Relaxed point defects in ZrSnO4 (Cmmm)

Each is one defect in a periodic cell, named by the atoms that it adds and removes. Nearby atoms may have rearranged, and its site needn't be the most stable one. Unless it was free, the lattice is the bulk crystal's, which may come from another functional.

One O vacancy (O47Sn12Zr12, charge +2), loosely relaxed in r2SCAN:
71
Lattice="6.7987 -6.8655 0 6.7987 6.8655 0 6.7987 0 9.6543" pbc="T T T"
O 6.843 -4.801 0.025
Zr 10.201 -3.415 0.002
Zr 6.857 0 0.003
Zr 10.199 3.412 0.002
O 6.843 4.799 0.024
O 3.285 -1.301 0.06
O 3.293 1.302 0.058
O 4.748 -3.408 1.607
Sn 6.809 -3.429 1.607
O 8.872 -3.385 1.606
Sn 3.583 0 1.607
O 5.548 -0.001 1.608
O 8.186 -0.001 1.606
Sn 10.241 -0.001 1.607
O 12.38 -0.001 1.608
O 4.748 3.407 1.609
Sn 6.809 3.427 1.607
O 8.872 3.384 1.607
O 10.082 -5.566 3.155
Zr 10.196 -3.414 3.213
O 6.821 -2.115 3.219
O 13.644 -2.066 3.191
O 10.273 -1.307 3.224
Zr 6.858 -0.001 3.21
O 10.275 1.305 3.223
O 6.821 2.114 3.22
O 13.642 2.066 3.191
Zr 10.198 3.413 3.214
O 10.089 5.563 3.157
Zr 13.401 0.001 3.388
Sn 6.821 -3.439 4.826
O 8.882 -3.427 4.826
O 11.553 -3.435 4.805
O 5.44 0 4.767
O 8.144 -0.001 4.814
O 14.873 -0.002 4.826
Sn 16.951 0 4.809
Sn 6.821 3.438 4.825
O 8.882 3.424 4.826
O 11.553 3.433 4.807
Sn 10.165 -0.001 4.854
O 12.214 -0.001 4.921
O 10.175 -5.546 6.414
Zr 10.231 -3.434 6.435
O 6.804 -2.104 6.433
O 13.601 -2.104 6.437
Zr 6.797 -0.001 6.356
O 6.804 2.103 6.433
O 13.602 2.102 6.437
Zr 10.229 3.432 6.437
O 10.176 5.544 6.414
O 10.176 -1.321 6.456
Zr 13.596 -0.001 6.519
O 10.176 1.319 6.454
O 19.009 0.001 7.945
Sn 13.621 -3.44 8.045
O 15.681 -3.425 8.045
O 8.076 0 8.045
Sn 16.962 -0.001 8.016
Sn 13.621 3.438 8.044
O 15.681 3.425 8.044
O 11.554 -3.432 8.062
Sn 10.151 0 8.061
O 12.237 -0.002 8.103
O 14.942 -0.001 8.057
O 11.554 3.431 8.062
Zr 20.195 -0.002 9.477
O 13.618 -2.115 9.65
O 17.076 -1.307 9.646
O 17.073 1.306 9.646
O 13.619 2.114 9.649

One O vacancy (O95Sn24Zr24), relaxed in r2SCAN:
143
Lattice="-13.5973 0 0 -6.7987 -6.8655 9.6543 -6.7987 6.8655 9.6543" pbc="T T T"
O -12.272 0.048 1.577
Sn -10.197 0.012 1.606
O -8.135 -0.01 1.609
O -5.462 -0.01 1.609
Sn -3.401 0.012 1.606
O -1.326 0.047 1.577
O -13.598 -2.123 3.198
O -6.799 -2.115 3.223
O -10.218 -1.322 3.206
O -3.38 -1.322 3.206
Zr -13.597 -0.001 3.227
Zr -6.799 -0.004 3.219
O -10.196 1.321 3.222
O -3.401 1.321 3.222
O -13.598 2.081 3.244
O -6.799 2.099 3.221
O -15.66 -3.432 4.828
O -11.534 -3.433 4.828
O -8.865 -3.423 4.825
Sn -6.799 -3.432 4.843
O -4.732 -3.424 4.825
O -14.934 -0.013 4.821
O -12.261 -0.013 4.821
Sn -10.196 -0.006 4.826
O -8.134 -0.031 4.829
O -5.464 -0.031 4.829
Sn -3.402 -0.006 4.826
Sn -6.799 3.425 4.824
O -4.736 3.433 4.825
Zr -17.003 -3.433 6.44
Zr -10.191 -3.433 6.44
O -13.597 -2.108 6.428
O -17 -1.325 6.439
O -10.196 -1.325 6.439
Zr -6.799 -0.059 6.444
Zr -13.597 -0.001 6.437
O -16.99 1.324 6.43
O -10.204 1.324 6.43
O -13.598 2.108 6.429
O -6.799 2.076 6.41
Zr -16.998 3.431 6.432
Zr -10.197 3.431 6.432
O -6.799 -2.159 6.497
O -15.643 -3.43 8.03
Sn -13.597 -3.435 8.04
O -11.551 -3.43 8.03
O -19.057 0.018 8.042
Sn -16.997 0.006 8.044
O -14.933 0.001 8.042
O -12.262 0.001 8.043
Sn -10.198 0.005 8.044
O -8.138 0.018 8.042
O -18.337 3.423 8.046
O -15.664 3.435 8.044
Sn -13.597 3.429 8.041
O -11.531 3.435 8.044
O -8.858 3.423 8.046
Sn -6.799 3.366 8.018
O -18.299 -3.459 8.067
O -8.896 -3.459 8.067
Sn -6.799 -3.531 8.128
O -16.972 -5.535 9.654
O -10.222 -5.535 9.654
O -13.598 -4.761 9.654
Zr -16.962 -3.418 9.653
Zr -10.232 -3.418 9.653
O -13.597 -2.11 9.654
O -6.799 -2.055 9.654
O -16.991 -1.316 9.654
O -10.204 -1.316 9.654
Zr -13.597 -0.004 9.654
Zr -6.799 -0.009 9.654
O -16.991 1.328 9.654
O -10.204 1.328 9.654
O -13.598 2.107 9.654
O -6.799 2.111 9.654
Zr -16.994 3.432 9.654
Zr -10.201 3.432 9.654
O -6.799 4.706 9.654
O -13.597 4.753 9.654
O -17.02 5.546 9.654
O -10.175 5.546 9.654
Zr -6.799 6.685 9.654
Zr -13.597 6.864 9.654
Sn -20.396 -3.53 11.18
O -18.3 -3.459 11.24
O -8.895 -3.46 11.24
O -15.644 -3.43 11.277
Sn -13.597 -3.435 11.267
O -11.551 -3.43 11.277
O -19.057 0.018 11.266
Sn -16.997 0.006 11.264
O -14.933 0.001 11.265
O -12.262 0.001 11.265
Sn -10.198 0.006 11.264
O -8.138 0.018 11.266
Sn -20.396 3.366 11.289
O -18.337 3.423 11.261
O -15.664 3.435 11.264
Sn -13.598 3.428 11.266
O -11.531 3.435 11.264
O -8.858 3.424 11.261
O -20.396 -2.158 12.81
Zr -17.003 -3.433 12.867
Zr -10.191 -3.433 12.867
O -13.597 -2.108 12.879
O -17 -1.325 12.868
O -10.196 -1.325 12.868
Zr -20.396 -0.058 12.863
Zr -13.597 -0.001 12.871
O -16.99 1.324 12.877
O -10.204 1.324 12.877
O -20.396 2.076 12.897
O -13.598 2.108 12.878
Zr -16.998 3.431 12.875
Zr -10.197 3.431 12.875
O -22.462 -3.424 14.483
Sn -20.396 -3.431 14.464
O -18.33 -3.424 14.482
O -15.661 -3.433 14.479
Sn -23.793 -0.006 14.481
O -21.731 -0.031 14.478
O -19.061 -0.03 14.478
Sn -16.999 -0.006 14.481
O -14.934 -0.014 14.486
O -12.261 -0.014 14.486
Sn -20.396 3.425 14.484
O -20.396 -2.116 16.084
O -13.598 -2.123 16.109
O -23.815 -1.322 16.101
O -16.978 -1.322 16.101
Zr -20.396 -0.004 16.088
Zr -13.597 -0.001 16.081
O -23.794 1.321 16.085
O -16.998 1.321 16.085
O -20.396 2.099 16.086
O -13.598 2.081 16.062
O -25.869 0.048 17.731
Sn -23.794 0.012 17.702
O -21.733 -0.01 17.698
O -19.06 -0.01 17.699
Sn -16.998 0.012 17.702
O -14.923 0.047 17.731

One O vacancy (O47Sn12Zr12, charge +2), relaxed in HSE06:
71
Lattice="6.7987 -6.8655 0 6.7987 6.8655 0 6.7987 0 9.6543" pbc="T T T"
O 6.798 -2.287 0
O 3.366 -1.332 0
O 10.229 -1.332 0
Zr 6.798 -0.01 -0.001
O 10.154 1.317 0
O 6.798 2.065 0
Zr 3.402 3.421 -0.001
Zr 10.194 3.421 0
O 6.799 4.644 0
O 1.311 0.085 1.545
O 12.285 0.083 1.545
O 4.793 -3.481 1.589
O 8.804 -3.483 1.59
O 5.481 -0.061 1.609
O 8.115 -0.06 1.61
Sn 3.402 0.001 1.605
Sn 10.195 0.001 1.605
O 4.722 3.418 1.605
Sn 6.798 3.367 1.623
O 8.874 3.417 1.605
Sn 6.799 -3.254 1.786
O 13.598 -2.087 3.148
O 10.212 -5.549 3.213
Zr 10.198 -3.444 3.226
O 10.204 -1.327 3.205
Zr 6.798 0.05 3.244
Zr 13.597 0.055 3.203
O 10.185 1.317 3.213
O 6.798 2.117 3.218
O 13.596 2.176 3.246
Zr 10.198 3.422 3.226
O 10.19 5.539 3.205
O 6.799 -2.038 3.345
O 8.865 -3.425 4.841
O 11.529 -3.424 4.812
Sn 10.198 -0.008 4.827
O 12.269 0.029 4.798
O 14.925 0.029 4.798
O 8.867 3.441 4.812
O 11.529 3.442 4.841
Sn 6.799 3.473 4.759
Sn 10.197 6.857 4.827
O 5.47 0.028 4.856
O 8.126 0.03 4.856
Sn 13.597 3.473 4.895
O 13.598 -2.039 6.309
O 10.185 -5.549 6.44
Zr 10.198 -3.444 6.428
O 10.19 -1.327 6.448
Zr 13.598 0.05 6.41
Zr 6.798 0.053 6.45
O 10.211 1.317 6.44
O 13.596 2.117 6.436
O 6.798 2.175 6.409
Zr 10.197 3.422 6.428
O 10.204 5.539 6.449
O 6.798 -2.086 6.506
Sn 13.597 -3.255 7.868
O 12.28 -0.06 8.043
O 14.914 -0.059 8.044
Sn 10.2 0.001 8.048
Sn 16.993 0.001 8.049
O 11.521 3.417 8.05
Sn 13.597 3.367 8.031
O 15.672 3.416 8.049
O 11.59 -3.48 8.064
O 15.603 -3.481 8.064
O 8.11 0.084 8.108
O 19.084 0.084 8.109
O 10.242 1.317 9.653
Zr 13.597 6.583 9.653

One O vacancy (O47Sn12Zr12, charge +1, atomic moments summing to 0.6 μB), relaxed in HSE06:
71
Lattice="6.7987 -6.8655 0 6.7987 6.8655 0 6.7987 0 9.6543" pbc="T T T"
O 6.798 -2.15 0.001
O 3.371 -1.316 0
O 10.225 -1.316 0
Zr 6.798 0.001 0.001
O 3.428 1.328 -0.001
O 10.169 1.328 0
O 6.798 2.094 -0.001
Zr 3.416 3.438 -0.001
Zr 10.181 3.438 0
O 6.799 4.684 0
Zr 6.798 6.641 -0.001
O 4.737 -3.461 1.591
O 8.86 -3.461 1.591
Sn 3.401 0.014 1.606
O 5.472 -0.013 1.611
O 8.124 -0.013 1.611
Sn 10.196 0.014 1.606
O 1.316 0.063 1.564
O 12.28 0.063 1.563
O 4.74 3.428 1.613
Sn 6.798 3.374 1.634
O 8.856 3.428 1.613
Sn 6.798 -3.377 1.67
O 10.201 -5.542 3.221
Zr 10.198 -3.432 3.221
O 6.798 -2.096 3.247
O 13.597 -2.1 3.184
O 10.205 -1.317 3.205
Zr 6.798 0.008 3.228
Zr 13.597 0.027 3.215
O 10.194 1.323 3.221
O 6.798 2.102 3.236
O 13.597 2.132 3.243
Zr 10.197 3.433 3.222
O 10.191 5.549 3.205
O 8.866 -3.418 4.832
O 11.528 -3.418 4.822
Sn 13.597 -3.41 4.801
O 5.469 -0.002 4.842
O 8.127 -0.002 4.842
Sn 10.198 -0.004 4.827
O 12.268 -0.002 4.812
O 14.926 -0.002 4.812
O 8.868 3.447 4.822
O 11.529 3.448 4.832
Sn 10.197 6.862 4.827
Sn 6.798 -3.41 4.852
O 10.194 -5.542 6.432
Zr 10.198 -3.433 6.432
O 13.597 -2.096 6.406
O 10.191 -1.317 6.449
Zr 6.798 0.026 6.439
Zr 13.597 0.008 6.426
O 10.201 1.323 6.432
O 6.798 2.131 6.408
O 13.597 2.102 6.417
Zr 10.198 3.433 6.432
O 10.203 5.549 6.449
O 6.798 -2.1 6.469
Sn 13.597 -3.378 7.984
Sn 10.2 0.014 8.048
O 12.271 -0.013 8.043
O 14.922 -0.013 8.043
Sn 16.994 0.014 8.048
O 11.54 3.428 8.04
Sn 13.597 3.374 8.019
O 15.654 3.428 8.041
O 11.534 -3.46 8.063
O 15.66 -3.461 8.063
O 8.116 0.063 8.09
O 19.079 0.062 8.09

One O vacancy (O47Sn12Zr12), loosely relaxed in HSE06:
71
Lattice="6.7987 -6.8655 0 6.7987 6.8655 0 6.7987 0 9.6543" pbc="T T T"
O 6.798 -2.033 0.001
O 3.369 -1.298 0.001
O 10.226 -1.298 0
Zr 6.797 0.009 0.002
O 10.18 1.339 0
Zr 3.433 3.457 0
O 6.799 4.718 0.001
Zr 6.799 6.682 0
Sn 6.798 -3.503 1.521
O 4.693 -3.444 1.587
O 8.903 -3.445 1.585
Sn 3.4 0.028 1.606
O 5.463 0.027 1.616
O 8.133 0.029 1.615
Sn 10.197 0.027 1.606
O 12.277 0.05 1.577
O 1.32 0.051 1.577
O 4.754 3.44 1.624
Sn 6.798 3.379 1.643
O 8.843 3.438 1.625
O 10.189 -5.536 3.227
Zr 10.189 -3.421 3.216
O 6.8 -2.148 3.159
O 13.598 -2.114 3.219
O 10.203 -1.306 3.205
Zr 6.798 -0.041 3.211
Zr 13.597 0.009 3.227
O 10.206 1.33 3.227
O 13.597 2.095 3.231
Zr 10.205 3.444 3.218
O 10.19 5.559 3.204
O 6.798 2.091 3.253
Sn 6.798 -3.429 4.805
O 8.867 -3.412 4.827
O 11.526 -3.411 4.826
Sn 13.597 -3.428 4.848
Sn 3.399 0 4.826
O 5.467 -0.028 4.828
O 8.129 -0.026 4.829
Sn 10.198 0.001 4.827
O 12.266 -0.028 4.825
O 14.928 -0.026 4.825
O 8.868 3.453 4.826
O 11.529 3.454 4.827
O 10.207 -5.536 6.426
Zr 10.206 -3.422 6.438
O 6.799 -2.115 6.435
O 10.191 -1.306 6.45
Zr 6.798 0.007 6.428
Zr 13.597 -0.041 6.445
O 10.19 1.329 6.427
O 6.797 2.094 6.417
O 13.597 2.09 6.399
Zr 10.19 3.444 6.435
O 10.202 5.559 6.45
O 13.597 -2.15 6.497
Sn 10.199 0.027 8.048
O 12.262 0.027 8.038
O 14.931 0.028 8.039
Sn 16.995 0.027 8.047
O 11.553 3.44 8.028
Sn 13.597 3.379 8.01
O 15.64 3.438 8.029
Sn 13.597 -3.507 8.134
O 11.49 -3.444 8.067
O 15.704 -3.445 8.066
O 19.076 0.049 8.077
O 8.118 0.051 8.077
O 10.218 1.34 9.653
O 13.595 2.124 9.653
Zr 16.963 3.457 9.653

Sc in place of one Zr atom (O96ScSn24Zr23, charge -1), relaxed in r2SCAN:
144
Lattice="-13.5973 0 0 -6.7987 -6.8655 9.6543 -6.7987 6.8655 9.6543" pbc="T T T"
Zr -6.799 0 0
Sc -0.001 -0.001 0
O -12.248 -0.003 1.624
Sn -10.212 -0.001 1.608
O -8.135 0.001 1.61
O -5.463 -0.001 1.611
Sn -3.386 0 1.608
O -1.351 0.003 1.623
O -13.6 -2.117 3.222
O -6.8 -2.109 3.22
O -10.18 -1.327 3.224
O -3.416 -1.327 3.223
Zr -13.599 0 3.161
Zr -6.8 0 3.217
O -10.183 1.327 3.223
O -3.417 1.327 3.224
O -13.597 2.117 3.221
O -6.8 2.109 3.219
O -8.863 -3.432 4.83
Sn -6.799 -3.43 4.833
O -4.736 -3.431 4.829
Sn -16.994 0 4.828
O -14.937 0.001 4.826
O -12.259 0 4.826
Sn -10.203 0 4.828
O -8.135 0.001 4.83
O -5.464 0 4.83
O -8.863 3.431 4.829
Sn -6.8 3.431 4.833
O -4.736 3.432 4.829
Zr -16.995 -3.435 6.436
Zr -10.2 -3.435 6.436
O -13.598 -2.111 6.432
O -6.8 -2.109 6.445
O -16.997 -1.324 6.437
O -10.199 -1.324 6.438
Zr -13.598 0 6.416
Zr -6.799 0 6.438
O -16.997 1.324 6.437
O -10.199 1.324 6.438
O -13.598 2.111 6.432
O -6.799 2.109 6.445
Zr -16.995 3.435 6.436
Zr -10.2 3.435 6.436
O -18.325 -3.424 8.042
O -15.658 -3.429 8.045
Sn -13.598 -3.429 8.043
O -11.538 -3.428 8.044
O -8.872 -3.428 8.043
O -19.058 0 8.045
Sn -16.993 0 8.045
O -14.932 0 8.043
O -12.264 0 8.043
Sn -10.203 0 8.046
O -8.139 0 8.045
O -18.325 3.428 8.042
O -15.658 3.428 8.044
Sn -13.598 3.429 8.043
O -11.538 3.429 8.044
O -8.871 3.426 8.043
Sn -6.8 -3.45 8.057
Sn -6.799 3.45 8.057
O -16.978 -5.538 9.654
O -10.223 -5.538 9.654
O -13.597 -4.754 9.654
O -20.394 -4.746 9.654
Zr -16.999 -3.438 9.654
Zr -10.199 -3.438 9.654
O -13.598 -2.109 9.654
O -6.801 -2.1 9.654
O -16.993 -1.324 9.654
O -10.203 -1.324 9.654
Zr -13.598 0 9.654
Zr -6.799 0 9.654
O -16.993 1.324 9.654
O -10.203 1.324 9.654
O -13.598 2.109 9.654
O -6.799 2.1 9.654
Zr -16.998 3.438 9.654
Zr -10.198 3.438 9.654
O -6.801 4.746 9.654
O -13.598 4.754 9.654
O -16.974 5.538 9.654
O -10.22 5.538 9.654
Sn -20.397 -3.45 11.251
O -18.325 -3.424 11.267
O -15.658 -3.429 11.264
Sn -13.598 -3.429 11.266
O -11.538 -3.428 11.265
O -8.871 -3.428 11.266
O -19.057 0 11.264
Sn -16.993 0 11.263
O -14.932 0 11.265
O -12.264 0 11.266
Sn -10.203 0 11.263
O -8.138 0 11.263
Sn -20.397 3.45 11.251
O -18.325 3.428 11.266
O -15.658 3.428 11.264
Sn -13.598 3.429 11.266
O -11.538 3.429 11.264
O -8.871 3.426 11.266
Zr -16.996 -3.435 12.872
Zr -10.201 -3.435 12.872
O -20.397 -2.109 12.864
O -13.598 -2.111 12.876
O -16.997 -1.324 12.871
O -10.199 -1.324 12.871
Zr -20.397 0 12.871
Zr -13.598 0 12.893
O -16.997 1.324 12.871
O -10.199 1.324 12.871
O -20.396 2.109 12.864
O -13.598 2.111 12.876
Zr -16.995 3.435 12.872
Zr -10.2 3.435 12.872
O -22.46 -3.432 14.479
Sn -20.397 -3.431 14.475
O -18.333 -3.431 14.479
O -21.732 0 14.479
O -19.061 0 14.479
Sn -16.994 0 14.481
O -14.937 0.001 14.482
O -12.259 0 14.483
Sn -10.202 0 14.481
O -22.46 3.431 14.479
Sn -20.397 3.431 14.476
O -18.333 3.432 14.479
O -20.397 -2.109 16.089
O -13.599 -2.117 16.087
O -23.779 -1.327 16.085
O -17.013 -1.327 16.085
Zr -20.397 0 16.092
Zr -13.599 0 16.147
O -23.78 1.327 16.086
O -17.014 1.327 16.085
O -20.397 2.109 16.089
O -13.597 2.117 16.087
O -25.845 -0.002 17.685
Sn -23.81 0 17.701
O -21.733 0.001 17.698
O -19.061 -0.001 17.698
Sn -16.984 0 17.701
O -14.949 0.002 17.686

Sc in place of one Zr atom (O96ScSn24Zr23, charge +1), relaxed in r2SCAN:
144
Lattice="-13.5973 0 0 -6.7987 -6.8655 9.6543 -6.7987 6.8655 9.6543" pbc="T T T"
O -12.39 0.491 1.475
O -1.38 -0.067 1.623
O -8.123 0.02 1.602
O -5.469 0.007 1.597
Sn -3.416 -0.022 1.605
Sn -10.147 0.089 1.58
O -10.339 -1.266 3.136
O -13.558 -2.095 3.182
O -6.795 -2.093 3.186
O -3.433 -1.336 3.23
Zr -13.748 0.005 3.248
Zr -6.793 0.02 3.206
O -3.395 1.308 3.225
O -10.204 1.357 3.205
O -6.792 2.126 3.215
O -13.626 2.101 3.334
O -15.654 -3.418 4.818
Sn -13.59 -3.411 4.824
O -11.529 -3.417 4.832
O -8.866 -3.401 4.798
O -12.301 0.005 4.803
Sn -10.24 0.015 4.806
O -8.168 0.005 4.792
O -5.489 0.023 4.826
Sn -3.441 -0.011 4.835
O -15.651 3.441 4.85
O -14.968 -0.011 4.851
Sn -13.58 3.445 4.89
O -8.836 3.447 4.854
O -6.807 -2.054 6.32
Zr -16.972 -3.443 6.426
Zr -10.192 -3.433 6.424
O -13.587 -2.1 6.436
O -17.02 -1.332 6.439
O -10.204 -1.323 6.419
Zr -6.838 0.052 6.412
O -17.019 1.324 6.436
O -10.2 1.319 6.433
O -6.796 2.119 6.424
Zr -16.999 3.439 6.437
Zr -10.196 3.441 6.445
Zr -13.577 0.007 6.455
O -13.595 2.112 6.472
Sn -6.774 -3.295 7.883
O -18.358 -3.468 8.047
O -15.666 -3.404 8.049
Sn -13.587 -3.419 8.045
O -11.503 -3.427 8.044
O -19.084 -0.063 8.031
O -8.135 -0.073 8.049
Sn -17.004 0.007 8.039
O -14.938 0.001 8.042
Sn -10.202 -0.011 8.041
O -18.339 3.42 8.043
O -11.533 3.43 8.049
O -8.852 3.417 8.049
Sn -6.796 3.405 8.042
O -8.795 -3.493 8.053
O -12.262 -0.006 8.053
Sn -13.602 3.445 8.062
O -15.672 3.458 8.057
Zr -13.6 -6.851 9.635
O -16.95 -5.503 9.63
O -13.58 -4.744 9.646
O -17.003 -1.305 9.65
O -10.182 -1.345 9.649
O -17.017 1.337 9.647
O -10.189 1.308 9.65
O -6.805 2.031 9.642
O -10.196 5.531 9.635
Sc -6.973 6.639 9.571
O -10.207 -5.551 9.652
Zr -10.18 -3.451 9.66
Zr -16.99 -3.398 9.668
O -20.374 -2.317 9.665
O -13.581 -2.103 9.652
Zr -20.393 -0.042 9.656
Zr -13.608 0.005 9.663
O -13.608 2.115 9.654
Zr -17.014 3.448 9.653
Zr -10.199 3.422 9.653
O -20.378 4.661 9.673
O -13.598 4.773 9.652
O -17.086 5.581 9.696
O -19.779 -5.267 10.311
O -8.79 -3.526 11.245
Sn -13.604 3.447 11.243
O -15.641 -3.425 11.253
Sn -13.571 -3.425 11.256
O -11.496 -3.434 11.266
O -18.286 -3.329 11.318
O -8.128 -0.054 11.255
O -19.069 -0.045 11.26
Sn -17.002 0.023 11.261
O -14.944 0.011 11.259
O -12.265 -0.004 11.261
Sn -10.202 -0.016 11.258
Sn -20.407 3.371 11.266
O -18.348 3.389 11.258
O -11.537 3.431 11.255
O -8.863 3.41 11.268
O -15.674 3.466 11.259
Sn -20.331 -3.466 11.393
O -13.604 2.114 12.837
Zr -10.157 -3.452 12.878
Zr -16.941 -3.386 12.895
O -20.395 -2.11 12.926
O -13.596 -2.1 12.86
O -16.975 -1.292 12.878
O -10.182 -1.343 12.864
Zr -20.399 -0.006 12.887
Zr -13.61 0.003 12.877
O -17.018 1.349 12.867
O -10.194 1.31 12.866
O -20.399 2.101 12.889
Zr -10.213 3.421 12.867
Zr -17.016 3.452 12.855
Sn -13.597 3.434 14.413
O -18.313 -3.425 14.482
Sn -13.577 -3.401 14.475
O -11.518 -3.435 14.463
O -21.744 -0.005 14.479
O -19.071 0.004 14.488
Sn -16.999 0.019 14.484
O -14.937 0.026 14.479
O -12.267 0.008 14.471
Sn -10.208 -0.013 14.475
O -11.534 3.424 14.482
O -20.393 -2.093 16.12
O -13.586 -2.103 16.1
O -23.819 -1.323 16.092
O -17.008 -1.318 16.084
Zr -20.426 0.019 16.094
Zr -13.581 0.013 16.11
O -23.801 1.323 16.082
O -17.022 1.34 16.08
O -20.405 2.127 16.09
O -13.591 2.148 16.06
O -25.904 -0.003 17.705
Sn -23.854 0.008 17.699
O -21.764 -0.005 17.705
O -19.075 0.015 17.689
Sn -17.018 0.004 17.688
O -14.974 0.052 17.65

Bi in place of one Sn atom (BiO96Sn23Zr24, charge +1), relaxed in r2SCAN:
144
Lattice="-13.5973 0 0 -6.7987 -6.8655 9.6543 -6.7987 6.8655 9.6543" pbc="T T T"
O -12.286 0 1.609
Bi -10.198 0 1.609
O -8.11 0 1.609
O -5.464 0 1.609
Sn -3.399 0 1.609
O -1.335 0 1.609
O -13.598 -2.103 3.219
O -6.798 -2.103 3.219
O -3.4 -1.319 3.219
Zr -13.639 0 3.245
Zr -6.757 0 3.245
O -3.399 1.319 3.219
O -13.599 2.102 3.219
O -6.798 2.102 3.219
O -10.199 -1.335 3.254
O -10.197 1.335 3.254
O -15.66 -3.43 4.826
Sn -13.596 -3.431 4.827
O -11.53 -3.431 4.824
O -8.866 -3.431 4.824
Sn -6.8 -3.431 4.827
O -4.736 -3.43 4.826
O -14.935 0 4.845
O -12.258 0 4.82
O -8.138 0 4.82
O -5.461 0 4.845
Sn -3.399 0 4.827
O -15.66 3.43 4.826
Sn -13.596 3.431 4.827
O -11.53 3.43 4.824
O -8.866 3.43 4.824
Sn -6.8 3.431 4.827
O -4.736 3.43 4.826
Sn -10.198 0 4.872
Zr -16.997 -3.431 6.431
Zr -10.198 -3.435 6.442
O -13.593 -2.108 6.438
O -6.803 -2.108 6.438
O -16.997 -1.324 6.433
O -16.997 1.324 6.433
O -13.593 2.108 6.438
O -6.803 2.108 6.438
Zr -16.997 3.431 6.431
Zr -10.198 3.435 6.442
O -10.198 -1.324 6.455
Zr -13.584 0 6.451
Zr -6.812 0 6.451
O -10.198 1.324 6.455
O -18.329 -3.435 8.049
O -15.664 -3.435 8.049
Sn -13.598 -3.435 8.045
O -11.535 -3.436 8.047
O -8.861 -3.436 8.047
Sn -6.798 -3.435 8.045
O -19.058 0 8.045
Sn -16.997 0 8.031
O -14.936 0 8.045
O -18.329 3.435 8.048
O -15.664 3.435 8.049
Sn -13.599 3.435 8.045
O -11.535 3.436 8.047
O -8.861 3.436 8.047
Sn -6.798 3.435 8.045
O -12.26 0 8.057
Sn -10.198 0 8.064
O -8.136 0 8.057
O -16.996 -5.53 9.619
O -16.997 5.53 9.618
O -10.198 -5.547 9.653
O -13.597 -4.763 9.654
O -6.8 -4.763 9.653
Zr -16.997 -3.386 9.65
Zr -10.198 -3.434 9.656
O -20.385 -2.112 9.657
O -13.607 -2.112 9.657
O -16.997 -1.315 9.652
O -10.198 -1.325 9.661
Zr -20.392 0 9.66
Zr -13.601 0 9.66
O -16.997 1.315 9.652
O -10.198 1.325 9.661
O -20.386 2.112 9.657
O -13.608 2.112 9.657
Zr -16.997 3.386 9.65
Zr -10.198 3.433 9.656
O -13.597 4.763 9.653
O -6.799 4.763 9.654
O -10.198 5.546 9.653
Sn -20.396 -3.439 11.263
O -18.327 -3.448 11.263
O -15.667 -3.447 11.264
Sn -13.597 -3.439 11.263
O -11.535 -3.439 11.263
O -8.861 -3.439 11.264
O -19.049 0 11.263
Sn -16.997 0 11.263
O -14.944 0 11.263
O -12.265 0 11.263
Sn -10.198 0 11.263
O -8.131 0 11.263
Sn -20.397 3.439 11.263
O -18.327 3.447 11.263
O -15.667 3.447 11.264
Sn -13.597 3.439 11.263
O -11.535 3.438 11.263
O -8.861 3.438 11.264
Zr -16.997 -3.386 12.876
Zr -10.198 -3.434 12.87
O -20.385 -2.112 12.869
O -13.608 -2.112 12.869
O -16.997 -1.315 12.875
O -10.198 -1.325 12.865
Zr -20.392 0 12.867
Zr -13.601 0 12.867
O -16.997 1.315 12.875
O -10.198 1.325 12.865
O -20.386 2.112 12.869
O -13.608 2.112 12.869
Zr -16.997 3.386 12.876
Zr -10.198 3.433 12.87
O -21.733 0 14.47
O -19.058 0 14.482
Sn -16.997 0 14.496
O -14.936 0 14.482
O -12.26 0 14.47
Sn -10.198 0 14.462
O -20.4 -2.108 16.089
O -13.593 -2.108 16.089
O -23.795 -1.324 16.072
O -16.997 -1.324 16.094
Zr -20.41 0 16.076
Zr -13.584 0 16.076
O -23.795 1.323 16.072
O -16.997 1.324 16.094
O -20.4 2.108 16.089
O -13.593 2.108 16.089
O -25.855 0 17.707
Sn -23.795 0 17.654
O -21.736 0 17.706
O -19.059 0 17.682
Sn -16.997 0 17.699
O -14.935 0 17.681
Zr -20.355 0 19.281
Zr -13.639 0 19.281
